Relaxed structures from a DFT study of As on Ga's site at the Ga core of the 30° Shockley partial in GaAs (F-43m)

They can include metastable forms and reference structures, such as a clean host or a free molecule. Learned potentials proposed many of the starting structures, and made any amorphous part.

The defect in the perfect supercell (As289Ga287), relaxed in r2SCAN:
576
Lattice="20.8284 -19.6372 0 20.8284 19.6372 0 0 0 16.0337" pbc="T T T"
Ga 20.825 -19.635 0
As 20.827 -17.18 0
Ga 23.14 -16.364 0.001
As 16.201 -13.904 0
As 23.141 -13.909 0.001
Ga 18.515 -13.088 0
Ga 25.454 -13.092 0.002
As 11.572 -10.633 0
As 18.515 -10.634 0
As 25.452 -10.636 0.003
Ga 13.886 -9.816 0
Ga 20.829 -9.817 0
Ga 27.764 -9.82 0.006
As 13.886 -7.362 0
As 20.832 -7.363 -0.001
Ga 9.256 -6.545 0
Ga 16.201 -6.546 0
Ga 23.146 -6.543 -0.001
Ga 30.088 -6.489 0.046
As 9.256 -4.091 0
As 16.201 -4.092 0
As 23.146 -4.09 0
As 30.12 -4.05 -0.001
Ga 4.626 -3.273 0
Ga 11.571 -3.275 0
Ga 18.516 -3.275 0
Ga 25.46 -3.27 0.001
As 4.626 -0.82 0
As 11.571 -0.821 0
As 18.517 -0.821 0
As 25.461 -0.816 0
As 39.34 -0.81 -0.002
Ga 6.94 -0.004 0.001
Ga 13.886 -0.004 0
Ga 20.831 -0.001 0
As 6.94 2.45 0
As 13.886 2.45 0
As 20.83 2.454 0
As 27.773 2.458 0
As 34.715 2.467 0.002
Ga 9.255 3.264 0.001
Ga 16.202 3.263 0
Ga 23.145 3.273 0
Ga 30.087 3.279 0.001
Ga 37.028 3.279 0
As 9.254 5.717 0.002
As 16.203 5.717 0.001
As 23.144 5.728 0
As 30.085 5.734 0.001
Ga 11.568 6.534 0.004
Ga 18.516 6.541 0.001
Ga 25.458 6.547 0
Ga 32.4 6.55 0
As 11.569 8.988 0.003
As 18.517 8.997 0.002
As 25.457 9.002 0
Ga 20.831 9.819 0
Ga 27.771 9.821 0
As 20.828 12.274 0.002
As 27.77 12.275 0
Ga 23.142 13.093 0.001
As 23.14 15.547 0
Ga 13.918 9.76 0.055
As 13.931 12.246 0.082
Ga 19.669 -16.363 2.004
As 19.67 -13.908 2.005
As 26.612 -13.912 2.005
Ga 15.043 -13.088 2.005
Ga 21.984 -13.091 2.005
As 15.043 -10.634 2.005
As 21.984 -10.636 2.005
As 28.925 -10.64 2.006
Ga 10.414 -9.816 2.005
Ga 17.358 -9.817 2.004
Ga 24.296 -9.817 2.007
As 10.414 -7.362 2.005
As 17.359 -7.363 2.004
As 24.306 -7.363 2.002
As 31.236 -7.372 2.017
Ga 12.729 -6.545 2.005
Ga 19.674 -6.546 2.004
Ga 26.621 -6.542 2.001
Ga 33.516 -6.488 2.029
As 5.784 -4.091 2.005
As 12.729 -4.091 2.005
As 19.674 -4.093 2.004
As 26.623 -4.088 2.002
As 33.541 -4.05 1.977
Ga 8.098 -3.274 2.005
Ga 15.044 -3.275 2.004
Ga 21.988 -3.273 2.004
Ga 28.939 -3.263 1.998
Ga 35.869 -3.274 2.001
As 1.154 -0.818 2.004
As 8.098 -0.82 2.005
As 15.044 -0.821 2.004
As 21.988 -0.818 2.004
As 28.931 -0.81 2.005
As 35.867 -0.815 1.999
Ga 3.468 -0.001 2.004
Ga 10.413 -0.005 2.005
Ga 17.359 -0.005 2.004
Ga 24.303 0.001 2.004
Ga 31.248 0.005 1.998
Ga 38.18 0.002 2.003
As 10.413 2.449 2.006
As 17.36 2.449 2.005
As 3.469 2.454 2.004
As 24.302 2.455 2.004
As 31.243 2.461 2.005
As 38.184 2.457 2.004
Ga 5.783 3.27 2.004
Ga 12.728 3.263 2.005
Ga 19.673 3.27 2.005
Ga 26.616 3.274 2.004
Ga 33.556 3.28 2.005
As 12.729 5.717 2.007
As 19.673 5.725 2.005
As 26.615 5.729 2.004
As 33.557 5.734 2.005
Ga 8.097 6.541 2.004
Ga 15.051 6.508 2.018
Ga 21.988 6.546 2.005
Ga 28.929 6.55 2.005
As 15.069 8.955 2.047
As 21.987 9.001 2.005
As 28.928 9.004 2.005
Ga 10.413 9.804 2.005
Ga 17.365 9.817 2.007
Ga 24.301 9.82 2.004
As 17.343 12.275 1.997
As 24.298 12.274 2.005
Ga 19.665 13.095 2.002
Ga 26.613 13.092 2.005
As 19.663 15.549 2
Ga 21.98 16.364 2.003
As 20.827 -17.182 4.008
Ga 23.141 -16.365 4.009
As 16.199 -13.907 4.009
As 23.142 -13.91 4.009
Ga 18.513 -13.09 4.009
Ga 25.455 -13.092 4.009
As 11.571 -10.633 4.009
As 18.514 -10.636 4.009
As 25.456 -10.637 4.009
Ga 13.886 -9.817 4.009
Ga 20.827 -9.818 4.009
Ga 27.769 -9.818 4.01
As 13.887 -7.363 4.009
As 20.832 -7.364 4.008
As 27.771 -7.363 4.009
Ga 9.256 -6.545 4.009
Ga 16.202 -6.546 4.008
Ga 23.146 -6.544 4.007
Ga 30.08 -6.536 4.016
As 9.256 -4.091 4.009
As 16.202 -4.092 4.008
As 23.147 -4.09 4.008
As 30.088 -4.084 4.007
As 37.026 -4.085 4.008
Ga 4.626 -3.272 4.008
Ga 11.571 -3.275 4.009
Ga 18.517 -3.277 4.008
Ga 25.462 -3.272 4.006
Ga 32.403 -3.263 4.002
As 4.627 -0.818 4.008
As 11.571 -0.821 4.009
As 18.518 -0.823 4.007
As 25.46 -0.817 4.008
As 32.399 -0.81 4.008
As 39.34 -0.815 4.007
Ga -0.003 0.001 4.008
Ga 6.941 -0.001 4.009
Ga 13.886 -0.006 4.009
Ga 20.831 -0.002 4.008
Ga 27.774 0.004 4.008
Ga 34.715 0.003 4.005
As 13.887 2.448 4.01
As 6.942 2.454 4.009
As 20.831 2.453 4.008
As 27.772 2.458 4.009
As 34.713 2.458 4.008
Ga 9.256 3.27 4.009
Ga 16.205 3.257 4.014
Ga 23.145 3.272 4.008
Ga 30.087 3.278 4.008
Ga 37.027 3.275 4.008
As 9.257 5.725 4.008
As 16.208 5.709 4.02
As 23.145 5.728 4.008
As 30.085 5.733 4.009
Ga 11.572 6.541 4.009
Ga 18.517 6.544 4.009
Ga 25.459 6.547 4.008
Ga 32.4 6.55 4.009
As 11.571 8.997 4.011
As 18.52 9.001 4.011
As 25.458 9.002 4.008
Ga 13.883 9.817 4.013
Ga 20.833 9.82 4.01
Ga 27.771 9.821 4.009
As 13.884 12.276 3.998
As 20.822 12.275 4.007
As 27.77 12.275 4.009
Ga 16.197 13.101 4.008
Ga 23.139 13.094 4.008
As 23.139 15.548 4.007
Ga 18.512 16.367 4.008
Ga 19.669 -16.364 6.013
As 19.67 -13.909 6.013
As 26.613 -13.91 6.013
Ga 15.042 -13.089 6.013
Ga 21.984 -13.092 6.013
As 15.042 -10.635 6.013
As 21.985 -10.637 6.013
As 28.927 -10.638 6.013
Ga 10.414 -9.816 6.013
Ga 17.357 -9.818 6.013
Ga 24.299 -9.818 6.013
As 10.414 -7.362 6.013
As 17.36 -7.364 6.013
As 24.3 -7.363 6.013
As 31.243 -7.363 6.013
Ga 12.729 -6.546 6.013
Ga 19.675 -6.546 6.013
Ga 26.612 -6.542 6.013
Ga 33.556 -6.539 6.013
As 5.783 -4.09 6.013
As 12.729 -4.092 6.013
As 19.675 -4.092 6.013
As 26.617 -4.089 6.013
As 33.554 -4.085 6.013
Ga 8.098 -3.273 6.013
Ga 15.044 -3.276 6.013
Ga 21.989 -3.273 6.013
Ga 28.931 -3.268 6.013
Ga 35.869 -3.268 6.013
As 1.155 -0.817 6.013
As 8.099 -0.819 6.013
As 15.045 -0.823 6.013
As 21.988 -0.819 6.013
As 28.93 -0.814 6.013
As 35.869 -0.814 6.013
Ga 3.469 0 6.013
Ga 10.413 -0.002 6.013
Ga 17.362 -0.012 6.013
Ga 24.303 -0.001 6.013
Ga 31.244 0.006 6.013
Ga 38.183 0.001 6.013
As 17.365 2.44 6.013
As 3.47 2.454 6.013
As 10.414 2.452 6.013
As 24.302 2.455 6.013
As 31.242 2.461 6.013
As 38.184 2.456 6.013
Ga 5.784 3.272 6.013
Ga 12.729 3.267 6.013
Ga 19.675 3.27 6.013
Ga 26.616 3.276 6.013
Ga 33.557 3.275 6.013
As 12.729 5.723 6.013
As 19.675 5.726 6.013
As 26.615 5.73 6.013
As 33.556 5.73 6.013
Ga 8.099 6.544 6.013
Ga 15.042 6.542 6.013
Ga 21.989 6.546 6.013
Ga 28.929 6.55 6.013
As 15.043 9.001 6.013
As 21.99 9.001 6.013
As 28.928 9.004 6.013
Ga 10.411 9.819 6.013
Ga 17.358 9.821 6.013
Ga 24.302 9.821 6.013
As 17.352 12.275 6.013
As 24.295 12.275 6.013
Ga 19.668 13.095 6.013
Ga 26.611 13.094 6.013
As 19.669 15.549 6.013
Ga 21.983 16.366 6.013
As 20.827 -17.182 8.017
Ga 23.141 -16.365 8.017
As 16.199 -13.907 8.017
As 23.142 -13.91 8.017
Ga 18.513 -13.09 8.017
Ga 25.455 -13.092 8.016
As 11.571 -10.633 8.017
As 18.514 -10.636 8.017
As 25.456 -10.637 8.017
Ga 13.886 -9.817 8.017
Ga 20.827 -9.818 8.016
Ga 27.769 -9.818 8.015
As 13.887 -7.363 8.017
As 20.832 -7.364 8.018
As 27.771 -7.363 8.016
Ga 9.256 -6.545 8.017
Ga 16.202 -6.546 8.017
Ga 23.146 -6.544 8.018
Ga 30.08 -6.536 8.009
As 9.256 -4.091 8.017
As 16.202 -4.092 8.017
As 23.147 -4.09 8.018
As 30.088 -4.084 8.018
As 37.026 -4.085 8.017
Ga 4.626 -3.272 8.018
Ga 11.571 -3.275 8.017
Ga 18.517 -3.277 8.018
Ga 25.462 -3.272 8.019
Ga 32.403 -3.263 8.024
As 4.627 -0.818 8.017
As 11.571 -0.821 8.016
As 18.518 -0.823 8.018
As 25.46 -0.817 8.018
As 32.399 -0.81 8.017
As 39.34 -0.815 8.018
Ga -0.003 0.001 8.017
Ga 6.941 -0.001 8.017
Ga 13.886 -0.006 8.016
Ga 20.831 -0.002 8.017
Ga 27.774 0.004 8.017
Ga 34.715 0.003 8.02
As 13.887 2.448 8.016
As 6.941 2.453 8.017
As 20.831 2.453 8.017
As 27.772 2.459 8.017
As 34.713 2.458 8.017
Ga 9.256 3.27 8.017
Ga 16.205 3.257 8.011
Ga 23.145 3.272 8.017
Ga 30.087 3.278 8.018
Ga 37.027 3.275 8.017
As 9.257 5.725 8.017
As 16.208 5.709 8.005
As 23.145 5.728 8.017
As 30.085 5.733 8.016
Ga 11.572 6.541 8.016
Ga 18.517 6.544 8.016
Ga 25.459 6.547 8.017
Ga 32.4 6.55 8.016
As 11.571 8.997 8.014
As 18.52 9.001 8.014
As 25.458 9.002 8.017
Ga 13.883 9.817 8.013
Ga 20.833 9.82 8.015
Ga 27.771 9.821 8.017
As 13.884 12.276 8.028
As 20.822 12.275 8.018
As 27.77 12.275 8.016
Ga 16.197 13.101 8.018
Ga 23.139 13.094 8.018
As 23.139 15.548 8.018
Ga 18.512 16.367 8.018
Ga 19.669 -16.363 10.021
As 19.67 -13.908 10.021
As 26.612 -13.912 10.021
Ga 15.043 -13.088 10.021
Ga 21.984 -13.091 10.02
As 15.043 -10.634 10.021
As 21.984 -10.636 10.02
As 28.925 -10.64 10.019
Ga 10.414 -9.816 10.021
Ga 17.358 -9.817 10.021
Ga 24.296 -9.817 10.019
As 10.414 -7.362 10.021
As 17.359 -7.363 10.021
As 24.306 -7.363 10.023
As 31.236 -7.372 10.008
Ga 12.729 -6.545 10.021
Ga 19.674 -6.546 10.022
Ga 26.621 -6.542 10.024
Ga 33.516 -6.488 9.997
As 5.784 -4.091 10.021
As 12.729 -4.091 10.021
As 19.674 -4.093 10.022
As 26.623 -4.088 10.024
As 33.541 -4.05 10.049
Ga 8.098 -3.274 10.021
Ga 15.044 -3.275 10.021
Ga 21.988 -3.273 10.021
Ga 28.939 -3.263 10.028
Ga 35.869 -3.274 10.024
As 1.154 -0.818 10.022
As 8.098 -0.82 10.021
As 15.044 -0.821 10.021
As 21.988 -0.818 10.021
As 28.931 -0.81 10.021
As 35.867 -0.815 10.026
Ga 3.468 -0.001 10.021
Ga 10.413 -0.005 10.02
Ga 17.359 -0.005 10.021
Ga 24.303 0.001 10.022
Ga 31.248 0.005 10.028
Ga 38.179 0.002 10.022
As 10.413 2.448 10.02
As 17.36 2.449 10.02
As 3.469 2.454 10.021
As 24.302 2.455 10.021
As 31.243 2.461 10.02
As 38.184 2.457 10.022
Ga 5.783 3.27 10.021
Ga 12.728 3.263 10.02
Ga 19.673 3.27 10.021
Ga 26.616 3.274 10.022
Ga 33.556 3.28 10.021
As 12.729 5.717 10.018
As 19.674 5.725 10.02
As 26.615 5.729 10.021
As 33.557 5.734 10.02
Ga 8.097 6.541 10.021
Ga 15.051 6.508 10.007
Ga 21.988 6.546 10.021
Ga 28.929 6.55 10.021
As 15.069 8.955 9.979
As 21.987 9.001 10.021
As 28.928 9.004 10.021
Ga 10.413 9.804 10.02
Ga 17.365 9.817 10.019
Ga 24.301 9.82 10.021
As 17.343 12.275 10.029
As 24.298 12.274 10.02
Ga 19.665 13.095 10.024
Ga 26.613 13.092 10.021
As 19.663 15.549 10.026
Ga 21.98 16.364 10.023
As 13.932 12.246 11.944
Ga 20.825 -19.635 12.025
As 20.827 -17.18 12.025
Ga 23.14 -16.364 12.025
As 16.201 -13.904 12.025
As 23.141 -13.909 12.025
Ga 18.515 -13.088 12.025
Ga 25.454 -13.092 12.024
As 11.572 -10.633 12.025
As 18.515 -10.634 12.025
As 25.452 -10.636 12.023
Ga 13.886 -9.816 12.025
Ga 20.829 -9.817 12.025
Ga 27.764 -9.82 12.02
As 13.886 -7.362 12.025
As 20.832 -7.363 12.026
As 27.787 -7.362 12.032
Ga 9.256 -6.545 12.025
Ga 16.201 -6.546 12.025
Ga 23.146 -6.543 12.026
Ga 30.088 -6.489 11.979
As 9.256 -4.091 12.025
As 16.201 -4.092 12.025
As 23.146 -4.09 12.025
As 30.12 -4.05 12.027
Ga 4.626 -3.273 12.025
Ga 11.571 -3.275 12.025
Ga 18.516 -3.275 12.025
Ga 25.46 -3.27 12.025
As 4.626 -0.82 12.025
As 11.571 -0.821 12.025
As 18.517 -0.821 12.025
As 25.461 -0.816 12.026
As 32.401 -0.808 12.027
As 39.34 -0.81 12.027
Ga 6.94 -0.004 12.025
Ga 13.886 -0.004 12.025
Ga 20.831 -0.001 12.025
Ga 27.777 0.002 12.028
Ga 34.71 0.014 12.033
As 6.94 2.45 12.025
As 13.886 2.45 12.025
As 20.83 2.454 12.025
As 27.773 2.458 12.026
As 34.715 2.467 12.024
Ga 9.255 3.264 12.024
Ga 16.202 3.263 12.025
Ga 23.145 3.273 12.025
Ga 30.087 3.279 12.025
Ga 37.028 3.279 12.026
As 9.254 5.717 12.024
As 16.203 5.717 12.024
As 23.144 5.728 12.025
As 30.085 5.734 12.025
Ga 11.568 6.534 12.021
Ga 18.516 6.541 12.024
Ga 25.458 6.547 12.025
Ga 32.4 6.55 12.025
As 11.569 8.988 12.022
As 18.517 8.997 12.024
As 25.457 9.002 12.025
Ga 13.917 9.76 11.97
Ga 20.831 9.819 12.025
Ga 27.771 9.821 12.025
As 20.828 12.274 12.024
As 27.77 12.275 12.025
Ga 16.238 13.148 12.049
Ga 23.142 13.093 12.024
As 23.14 15.547 12.025
Ga 18.502 16.374 12.03
As 37.009 -4.051 12.053
Ga 32.469 -3.264 12.143
Ga 19.669 -16.361 14.03
As 19.672 -13.906 14.03
As 26.598 -13.927 14.03
Ga 15.043 -13.087 14.03
Ga 21.985 -13.09 14.03
As 28.876 -10.682 14.03
As 15.044 -10.633 14.03
As 21.986 -10.635 14.03
Ga 10.414 -9.816 14.03
Ga 17.358 -9.817 14.03
Ga 24.299 -9.817 14.03
As 10.414 -7.362 14.03
As 17.359 -7.363 14.03
As 24.306 -7.362 14.03
As 31.15 -7.392 14.03
Ga 12.729 -6.546 14.03
Ga 19.674 -6.545 14.03
Ga 26.618 -6.537 14.03
As 33.557 -4.32 14.03
As 5.784 -4.091 14.03
As 12.729 -4.092 14.03
As 19.674 -4.091 14.03
As 26.617 -4.086 14.03
Ga 8.098 -3.274 14.03
Ga 15.043 -3.275 14.03
Ga 21.988 -3.272 14.03
Ga 28.934 -3.274 14.03
Ga 35.734 -3.264 14.03
As 1.153 -0.819 14.03
As 8.099 -0.82 14.03
As 15.044 -0.821 14.03
As 21.988 -0.818 14.03
As 28.936 -0.815 14.03
As 35.868 -0.808 14.03
Ga 3.466 -0.005 14.03
Ga 10.413 -0.004 14.03
Ga 17.359 -0.005 14.03
Ga 24.303 0.001 14.03
Ga 31.253 0.013 14.03
Ga 38.176 0.005 14.03
As 3.464 2.448 14.03
As 17.36 2.448 14.03
As 10.414 2.45 14.03
As 24.302 2.456 14.03
As 31.242 2.467 14.03
As 38.186 2.461 14.03
Ga 5.776 3.259 14.03
Ga 12.728 3.269 14.03
Ga 19.673 3.271 14.03
Ga 26.617 3.275 14.03
Ga 33.557 3.28 14.03
As 12.728 5.724 14.03
As 19.672 5.726 14.03
As 26.615 5.73 14.03
As 33.557 5.734 14.03
Ga 8.082 6.509 14.03
Ga 15.047 6.533 14.03
Ga 21.987 6.545 14.03
Ga 28.929 6.549 14.03
As 15.047 8.988 14.03
As 21.987 9 14.03
As 28.928 9.004 14.03
Ga 10.348 9.759 14.029
Ga 17.358 9.804 14.03
Ga 24.301 9.82 14.03
As 12.729 11.745 14.029
As 17.37 12.265 14.03
As 24.298 12.274 14.03
Ga 19.681 13.099 14.03
Ga 26.613 13.092 14.03
As 19.667 15.551 14.03
Ga 21.981 16.364 14.03
Ga 32.469 -3.264 15.916
As 27.787 -7.362 16.027
As 37.009 -4.051 16.006
As 32.401 -0.808 16.032
Ga 27.777 0.002 16.031
Ga 34.71 0.014 16.026
Ga 16.238 13.148 16.01
Ga 18.502 16.374 16.03
